Relaxed structures: P63/mcm Ti5Si3(10-10) on P2/c ScNbO4(110)

1 cell of Ti5Si3(10-10) on 1 of ScNbO4(110), with [0001] along [001]; the film is strained by +0.5% and −0.8% in the plane and +0.2% along its normal. The learned potential PET-MAD placed the film on the substrate, for up to three pairs of terminations. DFT then relaxed up to 6 Å on each side of the interface, with the rest of the substrate held and the rest of the film rigid, and the same atoms of each slab alone.

The interface (10 Nb, 40 O, 10 Sc, 12 Si and 20 Ti atoms), relaxed in r2SCAN+rVV10:
92
Lattice="5.0889 0 0 -0.0962 7.4417 0 0 0 43.2" pbc="T T F"
O 3.832 0.839 6.549
O 4.315 4.289 6.605
Sc 4.082 6.288 7.186
Nb 3.822 2.581 7.281
O 2.097 2.981 7.674
O 0.758 6.882 7.783
O 4.709 2.303 8.922
O 3.103 5.982 8.916
Sc 1.402 3.164 9.548
Nb 1.427 6.907 9.497
O 2.261 1.176 9.748
O 0.499 4.988 9.783
O 3.152 3.673 10.622
O 4.894 7.287 10.573
Sc 3.98 1.618 10.841
Nb 3.972 5.343 10.85
O 2.365 6.351 11.356
O 0.609 2.643 11.476
O 4.734 5.283 12.562
O 3.023 1.581 12.657
Nb 1.417 2.604 13.171
Sc 1.369 6.321 13.175
O 0.478 0.673 13.428
O 2.19 4.303 13.394
O 4.899 2.946 14.264
O 3.091 6.758 14.298
Nb 3.961 1.015 14.521
Sc 3.913 4.74 14.518
O 2.355 2.038 15.036
O 0.547 5.778 15.13
O 4.734 0.959 16.234
O 2.926 4.699 16.328
Sc 1.369 1.997 16.846
Nb 1.32 5.722 16.843
O 0.382 3.791 17.099
O 2.094 7.421 17.066
O 4.803 6.064 17.936
O 3.091 2.433 17.97
Sc 3.913 0.416 18.189
Nb 3.865 4.132 18.193
O 2.259 5.156 18.707
O 0.547 1.454 18.802
O 4.646 4.077 19.913
O 2.906 0.319 19.975
Nb 1.384 1.462 20.488
Sc 1.251 5.144 20.542
O 2.155 3.141 20.718
O 0.275 6.957 20.785
O 4.928 1.741 21.775
Nb 3.728 7.226 21.828
Sc 3.948 3.571 21.932
O 2.871 5.495 21.908
O 2.328 0.991 22.285
O 0.449 4.699 22.386
Sc 0.779 1.02 23.625
O 4.177 7.141 23.652
O 3.372 3.409 23.94
Nb 1.806 4.783 23.905
O 0.913 2.97 24.223
O 1.724 6.764 24.296
Ti 4.669 3.96 25.433
Ti 2.3 2.444 25.586
Ti 3.428 6.895 25.61
Ti 0.896 6.792 26.045
Si 4.788 1.563 26.452
Si 2.268 4.7 26.546
Si 2.292 0.846 27.725
Si 4.626 5.381 27.719
Ti 0.937 3.107 28.126
Ti 3.482 3.123 28.173
Ti 4.801 0.307 28.735
Ti 2.133 5.947 28.756
Ti 2.237 1.255 30.282
Si 4.781 2.315 30.291
Si 2.177 3.922 30.291
Ti 4.713 4.982 30.282
Ti 4.776 0.323 31.909
Ti 2.179 5.912 31.904
Ti 0.933 3.117 32.419
Ti 3.477 3.118 32.423
Si 2.233 0.862 32.818
Si 4.726 5.371 32.819
Si 4.768 1.669 34.192
Si 2.185 4.566 34.19
Ti 0.885 6.839 34.577
Ti 3.429 6.838 34.586
Ti 2.217 2.172 35.146
Ti 4.737 4.063 35.144
Ti 4.77 1.211 36.624
Ti 2.18 5.029 36.622
Si 2.226 0.204 36.73
Si 4.726 6.035 36.731

The slab of P2/c ScNbO4(110) alone (10 Nb, 40 O and 10 Sc atoms), relaxed in r2SCAN+rVV10:
60
Lattice="5.0889 0 0 -0.0962 7.4417 0 0 0 32" pbc="T T F"
O 3.832 0.839 6.869
O 4.315 4.289 6.925
Sc 4.082 6.288 7.505
Nb 3.822 2.581 7.601
O 2.097 2.981 7.993
O 0.758 6.882 8.102
O 4.709 2.303 9.241
O 3.103 5.982 9.235
Nb 1.427 6.907 9.817
Sc 1.402 3.164 9.868
O 2.261 1.176 10.067
O 0.499 4.988 10.102
O 3.152 3.673 10.941
O 4.894 7.287 10.892
Sc 3.98 1.618 11.161
Nb 3.972 5.343 11.169
O 2.365 6.351 11.676
O 0.609 2.643 11.796
O 4.734 5.283 12.881
O 3.023 1.581 12.976
Nb 1.417 2.604 13.491
Sc 1.369 6.321 13.494
O 0.478 0.673 13.747
O 2.19 4.303 13.713
O 4.899 2.946 14.584
O 3.091 6.758 14.618
Nb 3.961 1.015 14.841
Sc 3.913 4.74 14.837
O 2.355 2.038 15.355
O 0.547 5.778 15.45
O 4.734 0.959 16.553
O 2.926 4.699 16.648
Sc 1.369 1.997 17.166
Nb 1.32 5.722 17.162
O 0.382 3.791 17.419
O 2.094 7.421 17.385
O 3.091 2.433 18.289
O 4.803 6.064 18.255
Sc 3.913 0.416 18.509
Nb 3.865 4.132 18.512
O 2.259 5.156 19.026
O 0.547 1.454 19.121
O 4.674 4.095 20.208
O 2.916 0.387 20.325
Nb 1.304 1.394 20.84
Sc 1.301 5.122 20.842
O 2.13 3.061 21.058
O 0.286 6.886 21.105
O 4.768 1.751 21.89
O 3.018 5.562 21.928
Sc 3.874 3.581 22.133
Nb 3.757 7.277 22.179
O 2.161 0.741 22.764
O 0.569 4.429 22.771
O 4.429 7.314 23.896
O 3.158 3.754 23.999
Nb 1.439 4.15 24.416
Sc 1.201 0.442 24.518
O 0.959 2.438 25.087
O 1.431 5.892 25.148

The strained slab of P63/mcm Ti5Si3(10-10) alone (12 Si and 20 Ti atoms), relaxed in r2SCAN+rVV10:
32
Lattice="5.0889 0 0 -0.0962 7.4417 0 0 0 25.6" pbc="T T F"
Ti 2.244 2.09 7.238
Ti 4.754 4.127 7.239
Ti 0.907 6.83 7.664
Ti 3.451 6.829 7.673
Si 4.788 1.65 7.888
Si 2.209 4.567 7.885
Si 2.249 0.826 9.436
Si 4.75 5.391 9.437
Ti 0.955 3.108 9.724
Ti 3.499 3.109 9.718
Ti 4.798 0.333 10.303
Ti 2.201 5.884 10.301
Ti 2.236 1.257 11.912
Si 4.772 2.31 11.899
Si 2.227 3.908 11.898
Ti 4.763 4.962 11.912
Ti 4.798 0.315 13.521
Ti 2.201 5.905 13.516
Ti 0.955 3.109 14.03
Ti 3.499 3.111 14.035
Si 2.255 0.855 14.429
Si 4.747 5.364 14.43
Si 4.79 1.662 15.804
Si 2.207 4.559 15.802
Ti 0.907 6.831 16.189
Ti 3.451 6.831 16.198
Ti 2.239 2.165 16.758
Ti 4.759 4.055 16.756
Ti 4.792 1.204 18.236
Ti 2.202 5.022 18.234
Si 2.248 0.197 18.342
Si 4.748 6.027 18.343

The interface (10 Nb, 40 O, 10 Sc, 12 Si and 20 Ti atoms), relaxed in r2SCAN+rVV10:
92
Lattice="5.0889 0 0 -0.0962 7.4417 0 0 0 44.8" pbc="T T F"
O 3.832 0.839 6.928
O 4.315 4.289 6.985
Sc 4.082 6.288 7.565
Nb 3.822 2.581 7.66
O 2.097 2.981 8.053
O 0.758 6.882 8.162
O 4.709 2.303 9.301
O 3.103 5.982 9.295
Sc 1.402 3.164 9.927
Nb 1.427 6.907 9.877
O 2.261 1.176 10.127
O 0.499 4.988 10.162
O 3.152 3.673 11.001
O 4.894 7.287 10.952
Sc 3.98 1.618 11.22
Nb 3.972 5.343 11.229
O 2.365 6.351 11.736
O 0.609 2.643 11.856
O 4.734 5.283 12.941
O 3.023 1.581 13.036
Nb 1.417 2.604 13.55
Sc 1.369 6.321 13.554
O 0.478 0.673 13.807
O 2.19 4.303 13.773
O 4.899 2.946 14.644
O 3.091 6.758 14.678
Nb 3.961 1.015 14.9
Sc 3.913 4.74 14.897
O 2.355 2.038 15.415
O 0.547 5.778 15.51
O 4.734 0.959 16.613
O 2.926 4.699 16.708
Sc 1.369 1.997 17.226
Nb 1.32 5.722 17.222
O 2.094 7.421 17.445
O 0.382 3.791 17.479
O 3.091 2.433 18.349
O 4.803 6.064 18.315
Sc 3.913 0.416 18.569
Nb 3.865 4.132 18.572
O 2.259 5.156 19.086
O 0.547 1.454 19.181
O 4.658 4.085 20.278
O 2.936 0.385 20.374
Nb 1.329 1.396 20.887
Sc 1.288 5.117 20.904
O 2.103 3.094 21.114
O 0.297 6.897 21.136
O 4.823 1.742 21.991
O 2.981 5.545 22.028
Sc 3.858 3.541 22.198
Nb 3.786 7.237 22.245
O 2.256 0.808 22.778
O 0.441 4.565 22.898
O 4.557 7.201 23.911
O 2.928 3.498 23.985
Sc 1.224 0.61 24.489
Nb 1.409 4.315 24.509
O 0.566 2.498 24.982
O 1.984 6.197 24.968
Ti 0.17 2.644 26.839
Ti 2.534 6.175 26.822
Si -0.06 5.176 26.914
Si 2.739 3.636 26.971
Ti 2.659 1.626 28.477
Ti 0.05 7.191 28.462
Ti 1.343 4.425 29.039
Ti 3.895 4.41 29.088
Si 0.111 2.14 29.386
Si 2.599 6.685 29.376
Si 2.626 2.946 30.799
Si 0.059 5.885 30.798
Ti 1.398 0.691 31.168
Ti 3.94 0.697 31.169
Ti 0.089 3.49 31.716
Ti 2.602 5.345 31.714
Si 0.122 1.49 33.318
Ti 2.662 2.58 33.319
Ti 0.035 6.252 33.318
Si 2.575 7.342 33.319
Ti 0.098 3.474 34.909
Ti 2.6 5.354 34.905
Ti 1.397 0.696 35.494
Ti 3.942 0.694 35.487
Si 2.647 2.981 35.793
Si 0.054 5.849 35.791
Si 0.1 2.147 37.333
Si 2.597 6.682 37.327
Ti 1.347 4.416 37.553
Ti 3.893 4.417 37.564
Ti 2.644 1.701 37.982
Ti 0.052 7.13 37.982

The strained slab of P63/mcm Ti5Si3(10-10) alone (12 Si and 20 Ti atoms), relaxed in r2SCAN+rVV10:
32
Lattice="5.0889 0 0 -0.0962 7.4417 0 0 0 25.6" pbc="T T F"
Si 2.765 3.696 7.211
Si -0.048 5.237 7.21
Ti 0.172 2.616 7.338
Ti 2.544 6.319 7.338
Ti 2.68 1.693 8.833
Ti 0.037 7.24 8.834
Ti 1.359 4.467 9.33
Ti 3.903 4.466 9.415
Si 0.129 2.192 9.783
Si 2.589 6.741 9.783
Si 2.636 3.007 11.152
Si 0.079 5.926 11.152
Ti 1.407 0.745 11.548
Ti 3.951 0.746 11.544
Ti 0.101 3.544 12.087
Ti 2.616 5.39 12.086
Si 0.132 1.54 13.681
Ti 2.672 2.63 13.682
Ti 0.045 6.302 13.682
Si 2.585 7.391 13.682
Ti 0.108 3.524 15.272
Ti 2.61 5.404 15.269
Ti 1.407 0.746 15.857
Ti 3.952 0.744 15.85
Si 2.657 3.031 16.156
Si 0.064 5.899 16.155
Si 0.11 2.197 17.697
Si 2.607 6.732 17.69
Ti 1.357 4.466 17.916
Ti 3.903 4.467 17.927
Ti 2.654 1.751 18.345
Ti 0.062 7.179 18.345

The interface (10 Nb, 40 O, 10 Sc, 12 Si and 20 Ti atoms), relaxed in r2SCAN+rVV10:
92
Lattice="5.0889 0 0 -0.0962 7.4417 0 0 0 44.8" pbc="T T F"
O 3.832 0.839 6.972
O 4.315 4.289 7.028
Sc 4.082 6.288 7.608
Nb 3.822 2.581 7.704
O 2.097 2.981 8.097
O 0.758 6.882 8.205
O 4.709 2.303 9.344
O 3.103 5.982 9.338
Nb 1.427 6.907 9.92
Sc 1.402 3.164 9.971
O 2.261 1.176 10.17
O 0.499 4.988 10.206
O 3.152 3.673 11.044
O 4.894 7.287 10.995
Sc 3.98 1.618 11.264
Nb 3.972 5.343 11.272
O 2.365 6.351 11.779
O 0.609 2.643 11.899
O 4.734 5.283 12.985
O 3.023 1.581 13.079
Nb 1.417 2.604 13.594
Sc 1.369 6.321 13.597
O 2.19 4.303 13.816
O 0.478 0.673 13.851
O 4.899 2.946 14.687
O 3.091 6.758 14.721
Nb 3.961 1.015 14.944
Sc 3.913 4.74 14.94
O 2.355 2.038 15.458
O 0.547 5.778 15.553
O 4.734 0.959 16.656
O 2.926 4.699 16.751
Sc 1.369 1.997 17.269
Nb 1.32 5.722 17.265
O 0.382 3.791 17.522
O 2.094 7.421 17.488
O 3.091 2.433 18.392
O 4.803 6.064 18.359
Sc 3.913 0.416 18.612
Nb 3.865 4.132 18.615
O 2.259 5.156 19.13
O 0.547 1.454 19.224
O 4.626 4.081 20.331
O 2.941 0.355 20.434
Nb 1.354 1.407 20.921
Sc 1.254 5.132 20.925
O 2.112 3.113 21.14
O 0.272 6.925 21.17
O 4.914 1.757 22.113
O 2.863 5.522 22.235
Sc 3.857 3.494 22.279
Nb 3.796 7.216 22.335
O 2.371 0.949 22.809
O 0.376 4.616 22.803
O 4.693 7.236 23.908
O 3.112 3.587 24.222
Nb 1.564 4.694 24.3
Sc 1.219 0.953 24.472
O 2.17 6.407 24.802
O 0.568 2.94 25.015
Ti 3.753 3.392 26.224
Si 4.913 5.695 26.518
Si 2.623 1.17 26.772
Ti 1.17 3.336 26.811
Ti 2.364 6.141 26.777
Ti 5.054 0.522 27.673
Si 2.592 4.39 28.822
Si 4.877 2.737 28.918
Ti 0.012 5.368 29.006
Ti 2.382 1.749 29.099
Ti 2.471 6.421 30.477
Ti 5.029 0.834 30.619
Ti 1.203 3.63 31.022
Ti 3.745 3.637 31.089
Si 2.5 1.363 31.498
Si 4.997 5.882 31.5
Si 5.043 2.161 32.886
Si 2.452 5.085 32.884
Ti 1.156 7.345 33.271
Ti 3.699 7.344 33.267
Ti 2.494 2.696 33.797
Ti 4.999 4.549 33.797
Si 2.515 0.718 35.412
Ti 5.061 1.802 35.375
Ti 2.434 5.445 35.374
Si 4.98 6.529 35.413
Ti 2.5 2.672 37.06
Ti 5 4.577 37.066
Ti 3.696 7.345 37.54
Ti 1.156 7.347 37.556
Si 5.043 2.149 37.915
Si 2.448 5.1 37.914

The strained slab of P63/mcm Ti5Si3(10-10) alone (12 Si and 20 Ti atoms), relaxed in r2SCAN+rVV10:
32
Lattice="5.0889 0 0 -0.0962 7.4417 0 0 0 25.6" pbc="T T F"
Si 2.508 1.379 7.061
Si 5.007 5.888 7.061
Ti 1.213 3.633 7.415
Ti 3.757 3.634 7.434
Ti 5.056 0.844 7.962
Ti 2.458 6.422 7.961
Ti 2.493 1.775 9.603
Si 5.038 2.816 9.56
Si 2.475 4.451 9.56
Ti -0.068 5.493 9.603
Ti 5.056 0.84 11.186
Ti 2.458 6.427 11.186
Ti 1.212 3.633 11.707
Ti 3.757 3.633 11.708
Si 2.509 1.373 12.107
Si 5.006 5.892 12.109
Si 5.051 2.171 13.495
Si 2.461 5.096 13.493
Ti 1.165 7.355 13.88
Ti 3.708 7.355 13.876
Ti 2.503 2.707 14.406
Ti 5.008 4.56 14.406
Si 2.524 0.729 16.02
Ti -0.019 1.813 15.984
Ti 2.443 5.455 15.983
Si 4.989 6.539 16.022
Ti 2.509 2.683 17.669
Ti 5.009 4.588 17.675
Ti 3.705 7.355 18.149
Ti 1.165 7.358 18.165
Si 5.052 2.16 18.524
Si 2.457 5.11 18.523
